Relaxed structures from a DFT study of these cases:
- a 2-atom Al cluster on 4H-SiC(0001), with one H on each top Si atom
- a single Al adatom on 4H-SiC(0001), with one H on each top Si atom
- a 3-atom Al cluster on 4H-SiC(0001), with one H on each top Si atom
- a 4-atom Al cluster on 4H-SiC(0001), with one H on each top Si atom
- a 5-atom Al cluster on 4H-SiC(0001), with one H on each top Si atom
- a 6-atom Al cluster on 4H-SiC(0001), with one H on each top Si atom

They can include metastable forms and reference structures, such as a clean host or a free molecule. Learned potentials proposed many of the starting structures, and made any amorphous part.

A slab (Al5C48H24Si48, net moment 1 μB), relaxed in PBEsol with the first 36 atoms held:
125
Lattice="10.6518 0 0 -5.3259 9.2248 0 0 0 29.3" pbc="T T F"
H 0 0 2
H 5.326 0 2
H 2.663 1.537 2
H 7.989 1.537 2
H 0 3.075 2
H 5.326 3.075 2
H -2.663 4.612 2
H 2.663 4.612 2
H 0 6.15 2
H 5.326 6.15 2
H -2.663 7.687 2
H 2.663 7.687 2
C 0 0 3.098
C 5.326 0 3.098
C 2.663 1.537 3.098
C 7.989 1.537 3.098
C 0 3.075 3.098
C 5.326 3.075 3.098
C -2.663 4.612 3.098
C 2.663 4.612 3.098
C 0 6.15 3.098
C 5.326 6.15 3.098
C -2.663 7.687 3.098
C 2.663 7.687 3.098
Si 3.551 0 3.729
Si 8.876 0 3.729
Si 0.888 1.537 3.729
Si 6.214 1.537 3.729
Si -1.775 3.075 3.729
Si 3.551 3.075 3.729
Si 0.888 4.612 3.729
Si 6.214 4.612 3.729
Si -1.775 6.15 3.729
Si 3.551 6.15 3.729
Si -4.438 7.687 3.729
Si 0.888 7.687 3.729
C 3.552 0 5.617
C 8.876 0 5.617
C 0.888 1.537 5.617
C 6.215 1.538 5.618
C -1.775 3.075 5.618
C 3.551 3.074 5.618
C 0.888 4.612 5.617
C 6.214 4.612 5.617
C -1.774 6.15 5.617
C 3.55 6.149 5.617
C -4.438 7.686 5.617
C 0.888 7.688 5.617
Si 0 -0.001 6.246
Si 5.327 0.001 6.247
Si 2.663 1.537 6.246
Si 7.989 1.538 6.248
Si 0.001 3.075 6.247
Si 5.326 3.075 6.248
Si -2.662 4.612 6.247
Si 2.663 4.612 6.248
Si 0.001 6.15 6.248
Si 5.325 6.149 6.246
Si -2.663 7.687 6.246
Si 2.663 7.687 6.248
C 5.328 0.001 8.131
C 10.651 -0.001 8.129
C 2.663 1.536 8.131
C 7.99 1.538 8.134
C 0 3.075 8.132
C 5.327 3.075 8.134
C -2.662 4.612 8.132
C 2.663 4.612 8.133
C 5.325 6.148 8.131
C 0.001 6.15 8.132
C -2.662 7.686 8.129
C 2.662 7.687 8.133
Si 7.102 0 8.77
Si -0.887 1.537 8.768
Si 4.439 1.537 8.767
Si 1.775 3.074 8.766
Si 7.102 3.075 8.77
Si -0.887 4.613 8.769
Si 4.438 4.612 8.768
Si -3.551 6.149 8.765
Si 1.776 6.149 8.77
Si -0.886 7.688 8.765
Si 4.438 7.686 8.765
Si -3.551 9.223 8.763
C 7.101 0 10.665
C -0.888 1.538 10.66
C 4.44 1.538 10.662
C 1.775 3.076 10.66
C 7.102 3.074 10.664
C -0.888 4.612 10.663
C 4.439 4.613 10.665
C -3.549 6.148 10.655
C 1.775 6.149 10.664
C -0.885 7.686 10.653
C 4.437 7.687 10.656
C -3.551 9.223 10.655
Si 2.661 1.535 11.262
Si 7.99 1.537 11.283
Si -0.001 3.074 11.28
Si 5.327 3.075 11.282
Si -2.663 4.614 11.281
Si 2.663 4.612 11.28
Si -0.001 6.151 11.282
Si 5.329 6.154 11.271
Si -2.659 7.685 11.275
Si 2.664 7.686 11.281
Si -5.326 9.224 11.276
Si -0.002 9.222 11.279
H 2.659 1.54 12.788
H 7.993 1.537 12.786
H 0.009 3.069 12.786
H 5.321 3.072 12.787
H -2.667 4.624 12.786
H 2.663 4.603 12.787
H -0.008 6.158 12.786
H 5.328 6.168 12.792
H -2.651 7.68 12.777
H 2.674 7.684 12.786
H -5.324 9.22 12.784
H -0.018 9.217 12.787
Al 2.245 1.886 15.193
Al 5.125 6.839 15.413
Al -1.729 8.947 15.708
Al -4.489 9.099 15.723
Al -2.966 6.811 15.811

A slab (Al5C48H24Si48, net moment 1 μB), relaxed in rev-vdW-DF2 with the first 36 atoms held:
125
Lattice="10.6518 0 0 -5.3259 9.2248 0 0 0 29.3" pbc="T T F"
H 0 0 2
H 5.326 0 2
H 2.663 1.537 2
H 7.989 1.537 2
H 0 3.075 2
H 5.326 3.075 2
H -2.663 4.612 2
H 2.663 4.612 2
H 0 6.15 2
H 5.326 6.15 2
H -2.663 7.687 2
H 2.663 7.687 2
C 0 0 3.098
C 5.326 0 3.098
C 2.663 1.537 3.098
C 7.989 1.537 3.098
C 0 3.075 3.098
C 5.326 3.075 3.098
C -2.663 4.612 3.098
C 2.663 4.612 3.098
C 0 6.15 3.098
C 5.326 6.15 3.098
C -2.663 7.687 3.098
C 2.663 7.687 3.098
Si 3.551 0 3.729
Si 8.876 0 3.729
Si 0.888 1.537 3.729
Si 6.214 1.537 3.729
Si -1.775 3.075 3.729
Si 3.551 3.075 3.729
Si 0.888 4.612 3.729
Si 6.214 4.612 3.729
Si -1.775 6.15 3.729
Si 3.551 6.15 3.729
Si -4.438 7.687 3.729
Si 0.888 7.687 3.729
C 3.551 0 5.624
C 8.876 0 5.624
C 0.888 1.537 5.624
C 6.214 1.537 5.624
C -1.775 3.074 5.624
C 3.551 3.075 5.624
C 0.888 4.612 5.624
C 6.214 4.612 5.624
C -1.775 6.149 5.624
C 3.551 6.15 5.624
C -4.438 7.687 5.624
C 0.888 7.687 5.624
Si 0 0 6.259
Si 5.326 0 6.259
Si 2.664 1.538 6.259
Si 7.989 1.537 6.26
Si 0 3.075 6.259
Si 5.327 3.075 6.259
Si -2.662 4.611 6.259
Si 2.663 4.613 6.26
Si 0 6.149 6.259
Si 5.326 6.15 6.259
Si -2.662 7.687 6.258
Si 2.663 7.687 6.26
C 0 0 8.148
C 5.327 0 8.149
C 2.664 1.538 8.149
C 0 3.075 8.15
C -2.662 4.611 8.149
C 0.001 6.149 8.149
C 5.326 6.15 8.149
C -2.662 7.687 8.148
C 7.989 1.537 8.151
C 5.327 3.075 8.15
C 2.664 4.612 8.151
C 2.663 7.687 8.15
Si 1.775 0 8.785
Si 7.102 -0.001 8.791
Si -0.888 1.538 8.79
Si 4.439 1.537 8.788
Si 1.775 3.075 8.789
Si 7.102 3.075 8.791
Si -0.887 4.612 8.791
Si 4.439 4.612 8.79
Si -3.55 6.149 8.786
Si 1.776 6.149 8.791
Si -0.886 7.686 8.788
Si 4.438 7.687 8.788
C 7.102 0 10.692
C -0.887 1.538 10.688
C 4.44 1.537 10.689
C 1.775 3.075 10.69
C 7.102 3.074 10.692
C -0.888 4.612 10.691
C 4.438 4.612 10.691
C -3.55 6.149 10.684
C 1.776 6.149 10.692
C -0.885 7.687 10.684
C 4.438 7.687 10.687
C -3.551 9.224 10.682
Si 0.001 0 11.313
Si 2.663 1.535 11.303
Si 7.991 1.537 11.316
Si 0 3.074 11.315
Si 5.326 3.075 11.315
Si -2.663 4.614 11.313
Si 2.663 4.612 11.316
Si 0 6.151 11.316
Si 5.328 6.151 11.307
Si -2.661 7.686 11.308
Si 2.664 7.687 11.316
Si 0 9.223 11.312
H 0.002 -0.001 12.814
H 2.663 1.534 12.811
H 7.993 1.536 12.817
H 0.002 3.073 12.816
H 5.322 3.074 12.817
H -2.666 4.62 12.816
H 2.665 4.608 12.818
H -0.003 6.154 12.816
H 5.329 6.154 12.814
H -2.659 7.684 12.805
H 2.668 7.687 12.817
H -0.007 9.222 12.816
Al 2.308 1.912 15.533
Al 5.111 6.811 15.665
Al -1.661 8.9 15.829
Al -2.922 6.752 15.882
Al -4.449 9.08 15.897

A slab (Al5C48H24Si48, net moment 1 μB), relaxed in PBEsol with the first 36 atoms held:
125
Lattice="10.6518 0 0 -5.3259 9.2248 0 0 0 29.3" pbc="T T F"
H 0 0 2
H 5.326 0 2
H 2.663 1.537 2
H 7.989 1.537 2
H 0 3.075 2
H 5.326 3.075 2
H -2.663 4.612 2
H 2.663 4.612 2
H 0 6.15 2
H 5.326 6.15 2
H -2.663 7.687 2
H 2.663 7.687 2
C 0 0 3.098
C 5.326 0 3.098
C 2.663 1.537 3.098
C 7.989 1.537 3.098
C 0 3.075 3.098
C 5.326 3.075 3.098
C -2.663 4.612 3.098
C 2.663 4.612 3.098
C 0 6.15 3.098
C 5.326 6.15 3.098
C -2.663 7.687 3.098
C 2.663 7.687 3.098
Si 3.551 0 3.729
Si 8.876 0 3.729
Si 0.888 1.537 3.729
Si 6.214 1.537 3.729
Si -1.775 3.075 3.729
Si 3.551 3.075 3.729
Si 0.888 4.612 3.729
Si 6.214 4.612 3.729
Si -1.775 6.15 3.729
Si 3.551 6.15 3.729
Si -4.438 7.687 3.729
Si 0.888 7.687 3.729
C 3.551 0 5.617
C 8.877 0 5.617
C 0.888 1.538 5.617
C 6.214 1.537 5.617
C -1.776 3.075 5.617
C 3.551 3.075 5.617
C 0.888 4.612 5.617
C 6.214 4.611 5.617
C -1.774 6.15 5.617
C 3.551 6.15 5.618
C -4.438 7.687 5.617
C 0.888 7.687 5.618
Si 0.001 0.001 6.245
Si 5.326 0 6.248
Si 2.663 1.537 6.247
Si 7.989 1.537 6.247
Si 0 3.075 6.246
Si 5.326 3.074 6.247
Si -2.663 4.613 6.247
Si 2.663 4.612 6.247
Si 0 6.149 6.248
Si 5.327 6.149 6.246
Si -2.663 7.687 6.247
Si 2.663 7.687 6.246
C 0 0.001 8.13
C 5.326 -0.001 8.133
C 2.663 1.537 8.131
C 7.988 1.537 8.133
C -0.001 3.076 8.131
C 5.325 3.073 8.132
C -2.663 4.612 8.132
C 2.663 4.612 8.133
C 0.001 6.149 8.133
C 5.327 6.148 8.132
C -2.663 7.687 8.132
C 2.663 7.687 8.132
Si 1.777 -0.001 8.765
Si 7.1 -0.001 8.767
Si -0.888 1.539 8.764
Si 4.437 1.536 8.769
Si 1.774 3.073 8.765
Si 7.1 3.076 8.766
Si -0.888 4.612 8.769
Si 4.438 4.61 8.766
Si -3.549 6.149 8.767
Si 1.776 6.149 8.768
Si -0.887 7.686 8.769
Si 4.439 7.687 8.759
C 7.099 -0.001 10.663
C 4.436 1.537 10.663
C 9.762 1.537 10.66
C 1.771 3.07 10.655
C 7.098 3.077 10.659
C -0.888 4.612 10.663
C 4.435 4.609 10.661
C 1.776 6.148 10.664
C -3.551 6.15 10.665
C -0.886 7.686 10.66
C 4.437 7.687 10.654
C -3.55 9.223 10.658
Si 2.66 1.537 11.281
Si 7.985 1.54 11.27
Si 0 3.074 11.283
Si 5.325 3.073 11.283
Si 2.658 4.604 11.279
Si 7.988 4.611 11.283
Si -0.001 6.149 11.282
Si 5.322 6.149 11.258
Si -2.66 7.688 11.284
Si 2.663 7.687 11.264
Si -5.325 9.223 11.261
Si -0.004 9.224 11.283
H 2.65 1.531 12.785
H 7.998 1.517 12.794
H 0 3.068 12.786
H 5.327 3.08 12.786
H 2.653 4.606 12.787
H 7.981 4.612 12.786
H 0.011 6.152 12.788
H 5.304 6.165 12.797
H -2.667 7.697 12.79
H 2.671 7.688 12.81
H 0.005 9.222 12.786
H 5.309 9.22 12.798
Al 2.819 6.635 14.795
Al 8.779 0.375 14.916
Al 5.42 6.238 14.996
Al -4.694 8.82 14.999
Al 3.904 7.877 16.702

A slab (Al5C48H24Si48, net moment 1 μB), relaxed in rev-vdW-DF2 with the first 36 atoms held:
125
Lattice="10.6518 0 0 -5.3259 9.2248 0 0 0 29.3" pbc="T T F"
H 0 0 2
H 5.326 0 2
H 2.663 1.537 2
H 7.989 1.537 2
H 0 3.075 2
H 5.326 3.075 2
H -2.663 4.612 2
H 2.663 4.612 2
H 0 6.15 2
H 5.326 6.15 2
H -2.663 7.687 2
H 2.663 7.687 2
C 0 0 3.098
C 5.326 0 3.098
C 2.663 1.537 3.098
C 7.989 1.537 3.098
C 0 3.075 3.098
C 5.326 3.075 3.098
C -2.663 4.612 3.098
C 2.663 4.612 3.098
C 0 6.15 3.098
C 5.326 6.15 3.098
C -2.663 7.687 3.098
C 2.663 7.687 3.098
Si 3.551 0 3.729
Si 8.876 0 3.729
Si 0.888 1.537 3.729
Si 6.214 1.537 3.729
Si -1.775 3.075 3.729
Si 3.551 3.075 3.729
Si 0.888 4.612 3.729
Si 6.214 4.612 3.729
Si -1.775 6.15 3.729
Si 3.551 6.15 3.729
Si -4.438 7.687 3.729
Si 0.888 7.687 3.729
C 3.551 -0.001 5.624
C 8.877 -0.001 5.624
C 0.888 1.537 5.624
C 6.214 1.537 5.624
C -1.775 3.074 5.624
C 3.551 3.075 5.624
C 0.888 4.612 5.624
C 6.214 4.612 5.624
C -1.775 6.149 5.624
C 3.551 6.15 5.624
C -4.438 7.687 5.624
C 0.887 7.687 5.624
Si 0.001 0 6.259
Si 5.326 0 6.259
Si 2.664 1.538 6.259
Si 7.989 1.537 6.259
Si 0.001 3.075 6.259
Si 5.327 3.075 6.259
Si -2.662 4.612 6.26
Si 2.663 4.612 6.259
Si 0 6.149 6.259
Si 5.327 6.149 6.259
Si -2.663 7.687 6.26
Si 2.662 7.687 6.259
C 0.002 -0.001 8.149
C 5.326 0 8.149
C 2.665 1.537 8.149
C 7.99 1.537 8.15
C 0.001 3.075 8.149
C 5.327 3.075 8.149
C -2.662 4.612 8.15
C 2.663 4.612 8.149
C 0 6.149 8.15
C 5.327 6.149 8.15
C -2.663 7.686 8.15
C 2.663 7.687 8.15
Si 1.778 0 8.789
Si 7.101 0 8.789
Si -0.886 1.538 8.788
Si 4.439 1.538 8.791
Si 1.776 3.074 8.789
Si 7.102 3.076 8.789
Si -0.887 4.612 8.791
Si 4.438 4.611 8.789
Si -3.549 6.149 8.791
Si 1.775 6.149 8.79
Si -0.886 7.687 8.79
Si 4.439 7.688 8.786
C 7.101 0 10.689
C -0.887 1.537 10.689
C 4.439 1.538 10.691
C 1.774 3.072 10.686
C 7.101 3.078 10.688
C -0.887 4.612 10.691
C 4.439 4.612 10.688
C 1.776 6.149 10.691
C -3.55 6.151 10.692
C -0.885 7.687 10.688
C 4.438 7.687 10.685
C -3.548 9.224 10.689
Si 5.325 -0.001 11.316
Si 2.663 1.538 11.315
Si 7.987 1.539 11.306
Si 0.001 3.075 11.316
Si 5.327 3.075 11.316
Si -2.662 4.612 11.318
Si 2.662 4.607 11.312
Si -0.001 6.15 11.317
Si 5.325 6.15 11.303
Si -2.659 7.687 11.318
Si 2.663 7.688 11.306
Si -5.324 9.223 11.303
H 2.659 1.537 12.816
H 7.99 1.532 12.812
H 0.003 3.073 12.816
H 5.328 3.079 12.816
H 2.663 4.604 12.813
H 7.987 4.612 12.819
H 0.003 6.152 12.818
H 5.314 6.158 12.816
H -2.659 7.691 12.817
H 2.671 7.688 12.818
H 0.006 9.222 12.817
H 5.321 9.218 12.813
Al 2.811 6.623 15.236
Al 8.961 0.629 15.323
Al 5.445 6.306 15.303
Al -4.568 8.867 15.321
Al 3.903 8.014 17.017

A slab (Al6C48H24Si48), relaxed in r2SCAN+rVV10 with the first 36 atoms held:
126
Lattice="10.6518 0 0 -5.3259 9.2248 0 0 0 29.3" pbc="T T F"
H 0 0 2
H 5.326 0 2
H 2.663 1.537 2
H 7.989 1.537 2
H 0 3.075 2
H 5.326 3.075 2
H -2.663 4.612 2
H 2.663 4.612 2
H 0 6.15 2
H 5.326 6.15 2
H -2.663 7.687 2
H 2.663 7.687 2
C 0 0 3.098
C 5.326 0 3.098
C 2.663 1.537 3.098
C 7.989 1.537 3.098
C 0 3.075 3.098
C 5.326 3.075 3.098
C -2.663 4.612 3.098
C 2.663 4.612 3.098
C 0 6.15 3.098
C 5.326 6.15 3.098
C -2.663 7.687 3.098
C 2.663 7.687 3.098
Si 3.551 0 3.729
Si 8.876 0 3.729
Si 0.888 1.537 3.729
Si 6.214 1.537 3.729
Si -1.775 3.075 3.729
Si 3.551 3.075 3.729
Si 0.888 4.612 3.729
Si 6.214 4.612 3.729
Si -1.775 6.15 3.729
Si 3.551 6.15 3.729
Si -4.438 7.687 3.729
Si 0.888 7.687 3.729
C 3.55 -0.001 5.617
C 8.876 -0.001 5.617
C 0.888 1.537 5.617
C 6.213 1.536 5.617
C -1.775 3.074 5.618
C 3.551 3.075 5.618
C 0.888 4.612 5.618
C 6.214 4.611 5.618
C -1.775 6.149 5.618
C 3.551 6.15 5.618
C -4.438 7.687 5.617
C 0.887 7.686 5.618
Si 2.663 1.537 6.245
Si 7.987 1.535 6.245
Si 0 3.074 6.245
Si 5.325 3.073 6.245
Si 2.663 4.611 6.246
Si 7.988 4.61 6.246
Si 0 6.148 6.246
Si 5.326 6.148 6.245
Si -2.663 7.685 6.245
Si 2.662 7.686 6.245
Si -0.001 9.223 6.246
Si 5.325 9.223 6.244
C 2.663 1.537 8.129
C 7.986 1.535 8.129
C -0.001 3.074 8.129
C 5.325 3.072 8.131
C 2.662 4.611 8.132
C 7.988 4.609 8.132
C -0.001 6.147 8.133
C 5.325 6.146 8.129
C -2.664 7.684 8.129
C 2.661 7.685 8.129
C -0.002 9.222 8.131
C 5.325 9.222 8.127
Si 4.437 1.535 8.766
Si 9.761 1.535 8.758
Si 1.774 3.073 8.764
Si 7.099 3.072 8.766
Si -0.889 4.609 8.766
Si 4.437 4.609 8.766
Si 1.774 6.147 8.767
Si 7.1 6.146 8.764
Si -0.889 7.684 8.766
Si 4.436 7.683 8.758
Si -3.55 9.222 8.758
Si 1.773 9.221 8.764
C 1.775 0 10.647
C 9.761 1.535 10.648
C 4.438 7.683 10.648
C 4.438 1.535 10.66
C 1.773 3.071 10.658
C 7.1 3.073 10.66
C -0.889 4.61 10.662
C 4.438 4.61 10.659
C 1.774 6.147 10.662
C 7.1 6.148 10.658
C -0.889 7.686 10.661
C 1.775 9.222 10.659
Si 2.662 1.535 11.272
Si 7.99 1.536 11.272
Si -0.002 3.069 11.267
Si 5.325 3.074 11.278
Si 2.663 4.61 11.28
Si 7.987 4.611 11.279
Si -0.001 6.148 11.283
Si 5.324 6.149 11.272
Si -2.667 7.689 11.265
Si 2.666 7.686 11.267
Si 0 9.224 11.278
Si 5.326 9.223 11.26
H 5.325 9.224 12.745
H 2.654 1.526 12.766
H 8 1.532 12.766
H -0.004 3.058 12.768
H 5.325 3.073 12.77
H 2.662 4.607 12.772
H 7.987 4.613 12.772
H -0.004 6.148 12.775
H 5.323 6.159 12.766
H -2.676 7.695 12.767
H 2.676 7.691 12.769
H 0.001 9.222 12.772
Al -2.67 7.669 15.531
Al 0.09 3.102 15.577
Al 2.667 7.572 15.568
Al 9.334 0.742 15.667
Al 1.257 0.728 15.766
Al 5.305 7.739 15.76

A slab (Al6C48H24Si48), relaxed in r2SCAN+rVV10 with the first 36 atoms held:
126
Lattice="10.6518 0 0 -5.3259 9.2248 0 0 0 29.3" pbc="T T F"
H 0 0 2
H 5.326 0 2
H 2.663 1.537 2
H 7.989 1.537 2
H 0 3.075 2
H 5.326 3.075 2
H -2.663 4.612 2
H 2.663 4.612 2
H 0 6.15 2
H 5.326 6.15 2
H -2.663 7.687 2
H 2.663 7.687 2
C 0 0 3.098
C 5.326 0 3.098
C 2.663 1.537 3.098
C 7.989 1.537 3.098
C 0 3.075 3.098
C 5.326 3.075 3.098
C -2.663 4.612 3.098
C 2.663 4.612 3.098
C 0 6.15 3.098
C 5.326 6.15 3.098
C -2.663 7.687 3.098
C 2.663 7.687 3.098
Si 3.551 0 3.729
Si 8.876 0 3.729
Si 0.888 1.537 3.729
Si 6.214 1.537 3.729
Si -1.775 3.075 3.729
Si 3.551 3.075 3.729
Si 0.888 4.612 3.729
Si 6.214 4.612 3.729
Si -1.775 6.15 3.729
Si 3.551 6.15 3.729
Si -4.438 7.687 3.729
Si 0.888 7.687 3.729
C 3.551 -0.001 5.616
C 8.877 0 5.616
C 0.888 1.537 5.616
C 6.214 1.536 5.616
C -1.775 3.075 5.616
C 3.551 3.074 5.616
C 0.887 4.612 5.616
C 6.214 4.612 5.616
C -1.776 6.149 5.616
C 3.55 6.149 5.616
C -4.438 7.687 5.616
C 0.887 7.686 5.616
Si 0 0 6.244
Si 2.663 1.536 6.245
Si 7.989 1.537 6.245
Si -0.001 3.074 6.245
Si 5.326 3.073 6.244
Si 2.662 4.611 6.243
Si 7.988 4.611 6.245
Si -0.001 6.149 6.244
Si 5.326 6.149 6.243
Si -2.663 7.687 6.245
Si 2.662 7.687 6.243
Si -0.001 9.223 6.245
C 2.663 1.535 8.127
C 7.989 1.537 8.127
C -0.001 3.074 8.127
C 5.326 3.073 8.126
C 2.662 4.61 8.124
C 7.989 4.611 8.127
C -0.002 6.148 8.126
C 5.326 6.148 8.124
C -2.663 7.686 8.127
C 2.662 7.686 8.124
C -5.326 9.224 8.126
C -0.001 9.223 8.127
Si 7.1 -0.001 8.76
Si 4.438 1.535 8.763
Si 9.764 1.535 8.763
Si 1.774 3.071 8.76
Si 7.101 3.073 8.763
Si -0.889 4.61 8.763
Si 4.437 4.61 8.757
Si -3.551 6.148 8.76
Si 1.774 6.148 8.756
Si -0.889 7.686 8.763
Si 4.437 7.686 8.756
Si -3.551 9.223 8.763
C 7.1 0 10.648
C 1.774 3.072 10.649
C 4.437 4.611 10.646
C -3.549 6.149 10.649
C 1.775 6.148 10.646
C 4.437 7.685 10.646
C 4.438 1.536 10.656
C 9.763 1.536 10.656
C 7.101 3.074 10.656
C -0.888 4.611 10.656
C -0.888 7.686 10.656
C -3.551 9.222 10.656
Si 5.328 -0.001 11.273
Si 2.662 1.538 11.273
Si 7.988 1.535 11.272
Si 0.001 3.074 11.273
Si 5.324 3.077 11.265
Si -2.664 4.613 11.273
Si 2.662 4.61 11.26
Si 0.003 6.149 11.265
Si 5.327 6.149 11.26
Si -2.664 7.685 11.274
Si 2.662 7.687 11.258
Si 5.324 9.221 11.265
H 5.331 6.149 12.75
H 2.66 7.692 12.748
H 2.659 1.542 12.762
H 7.986 1.528 12.762
H 0.007 3.075 12.762
H 5.318 3.088 12.763
H 2.66 4.607 12.75
H 7.984 4.618 12.763
H 0.016 6.149 12.764
H -2.669 7.68 12.763
H 0.008 9.223 12.762
H 5.317 9.21 12.764
Al 0.466 6.165 15.623
Al 2.806 7.489 15.624
Al 5.12 8.986 15.635
Al 5.054 3.55 15.664
Al 2.793 4.917 15.667
Al 5.003 6.232 15.65

A slab (Al6C48H24Si48), relaxed in r2SCAN+rVV10 with the first 36 atoms held:
126
Lattice="10.6518 0 0 -5.3259 9.2248 0 0 0 29.3" pbc="T T F"
H 0 0 2
H 5.326 0 2
H 2.663 1.537 2
H 7.989 1.537 2
H 0 3.075 2
H 5.326 3.075 2
H -2.663 4.612 2
H 2.663 4.612 2
H 0 6.15 2
H 5.326 6.15 2
H -2.663 7.687 2
H 2.663 7.687 2
C 0 0 3.098
C 5.326 0 3.098
C 2.663 1.537 3.098
C 7.989 1.537 3.098
C 0 3.075 3.098
C 5.326 3.075 3.098
C -2.663 4.612 3.098
C 2.663 4.612 3.098
C 0 6.15 3.098
C 5.326 6.15 3.098
C -2.663 7.687 3.098
C 2.663 7.687 3.098
Si 3.551 0 3.729
Si 8.876 0 3.729
Si 0.888 1.537 3.729
Si 6.214 1.537 3.729
Si -1.775 3.075 3.729
Si 3.551 3.075 3.729
Si 0.888 4.612 3.729
Si 6.214 4.612 3.729
Si -1.775 6.15 3.729
Si 3.551 6.15 3.729
Si -4.438 7.687 3.729
Si 0.888 7.687 3.729
C 3.551 0 5.615
C 8.877 0 5.616
C 0.888 1.538 5.616
C 6.214 1.536 5.616
C -1.775 3.075 5.615
C 3.551 3.074 5.616
C 0.887 4.612 5.616
C 6.214 4.611 5.616
C -1.776 6.149 5.616
C 3.551 6.149 5.615
C -4.438 7.688 5.615
C 0.887 7.687 5.615
Si 0 0 6.244
Si 2.663 1.536 6.245
Si 7.989 1.537 6.245
Si 0 3.074 6.244
Si 5.327 3.073 6.244
Si -2.663 4.611 6.244
Si 2.663 4.611 6.243
Si -0.001 6.149 6.244
Si 5.326 6.149 6.242
Si -2.663 7.687 6.244
Si 2.662 7.686 6.243
Si 0 9.224 6.244
C 0 0 8.125
C 2.663 1.536 8.127
C 7.989 1.536 8.127
C -0.001 3.074 8.126
C 5.326 3.072 8.126
C 2.662 4.611 8.123
C 7.989 4.61 8.126
C -0.002 6.149 8.126
C 5.326 6.148 8.123
C -2.663 7.687 8.125
C 2.662 7.686 8.123
C -0.001 9.223 8.126
Si 7.1 -0.001 8.76
Si 4.438 1.536 8.762
Si 9.763 1.536 8.762
Si 1.774 3.072 8.76
Si 7.101 3.073 8.762
Si -0.888 4.611 8.762
Si 4.438 4.61 8.755
Si -3.549 6.148 8.757
Si 1.774 6.148 8.757
Si -0.889 7.686 8.762
Si 4.437 7.686 8.755
Si -3.551 9.223 8.762
C 7.1 0 10.648
C 1.774 3.072 10.648
C 4.437 4.612 10.644
C -3.548 6.149 10.645
C 1.775 6.149 10.646
C 4.437 7.686 10.645
C 4.438 1.537 10.655
C 9.763 1.536 10.655
C 7.101 3.074 10.655
C -0.888 4.611 10.654
C -0.888 7.687 10.655
C -3.551 9.223 10.654
Si 5.328 -0.001 11.272
Si 2.662 1.538 11.272
Si 7.988 1.535 11.272
Si 0.001 3.074 11.272
Si 5.324 3.077 11.263
Si -2.664 4.614 11.27
Si 2.661 4.611 11.26
Si 0.002 6.149 11.267
Si 5.328 6.149 11.253
Si -2.664 7.685 11.27
Si 2.661 7.687 11.26
Si 5.324 9.221 11.263
H 5.338 6.149 12.744
H 2.659 7.691 12.749
H 5.333 -0.001 12.761
H 2.659 1.542 12.761
H 7.985 1.53 12.761
H 0.007 3.075 12.76
H 5.32 3.088 12.761
H 2.66 4.607 12.75
H 7.982 4.62 12.759
H 0.013 6.149 12.761
H -2.67 7.679 12.76
H 5.321 9.21 12.762
Al 5.292 6.149 15.489
Al 5.285 3.451 15.56
Al 3.059 4.871 15.64
Al 5.461 8.894 15.594
Al 3.123 7.449 15.683
Al 0.796 6.192 15.877
